Relaxed structures: Co2Ga2Sn

One point defect at a time was put into Co2Ga2Sn: Co vacancy; Ga-on-Co antisite; Ga vacancy. The perfect cell has 30 atoms. Its lattice was held, and the atoms relaxed.

A neutral Co vacancy in Co2Ga2Sn (P-3m1), 30-atom cell, relaxed in PBEsol:
{"group": "P31m", "cell": {"a": 7.228, "c": 9.716}, "sites": [["Co", "1a", 0, 0, 0.5739], ["Co", "2b", "1/3", "2/3", 0.0714], ["Co", "2b", "1/3", "2/3", 0.5712], ["Co", "3c", 0, 0.3282, 0.4258], ["Co", "3c", 0, 0.3409, 0.9291], ["Ga", "1a", 0, 0, 0.3136], ["Ga", "1a", 0, 0, 0.8185], ["Ga", "2b", "1/3", "2/3", 0.3186], ["Ga", "2b", "1/3", "2/3", 0.8177], ["Ga", "3c", 0, 0.3328, 0.683], ["Ga", "3c", 0, 0.3485, 0.1824], ["Sn", "3c", 0, 0.6653, 0.5007], ["Sn", "3c", 0, 0.683, 0.0005]]}

A neutral Ga-on-Co antisite in Co2Ga2Sn (P-3m1), 30-atom cell, relaxed in PBEsol:
{"group": "P31m", "cell": {"a": 7.228, "c": 9.716}, "sites": [["Co", "1a", 0, 0, 0.5689], ["Co", "2b", "1/3", "2/3", 0.0741], ["Co", "2b", "1/3", "2/3", 0.5742], ["Co", "3c", 0, 0.3056, 0.9342], ["Co", "3c", 0, 0.3291, 0.4284], ["Ga", "1a", 0, 0, 0.0744], ["Ga", "1a", 0, 0, 0.3252], ["Ga", "1a", 0, 0, 0.8055], ["Ga", "2b", "1/3", "2/3", 0.3215], ["Ga", "2b", "1/3", "2/3", 0.8145], ["Ga", "3c", 0, 0.3321, 0.6838], ["Ga", "3c", 0, 0.357, 0.1868], ["Sn", "3c", 0, 0.6438, 0.9841], ["Sn", "3c", 0, 0.6638, 0.5019]]}

A neutral Ga vacancy in Co2Ga2Sn (P-3m1), 30-atom cell, spin-polarized, relaxed in PBEsol:
{"group": "P31m", "cell": {"a": 7.228, "c": 9.716}, "sites": [["Co", "1a", 0, 0, 0.0667], ["Co", "1a", 0, 0, 0.584], ["Co", "2b", "1/3", "2/3", 0.0693], ["Co", "2b", "1/3", "2/3", 0.5695], ["Co", "3c", 0, 0.3319, 0.9303], ["Co", "3c", 0, 0.3592, 0.4328], ["Ga", "1a", 0, 0, 0.8206], ["Ga", "2b", "1/3", "2/3", 0.3135], ["Ga", "2b", "1/3", "2/3", 0.8162], ["Ga", "3c", 0, 0.3113, 0.1916], ["Ga", "3c", 0, 0.3398, 0.6829], ["Sn", "3c", 0, 0.664, 0.0052], ["Sn", "3c", 0, 0.6903, 0.4822]]}
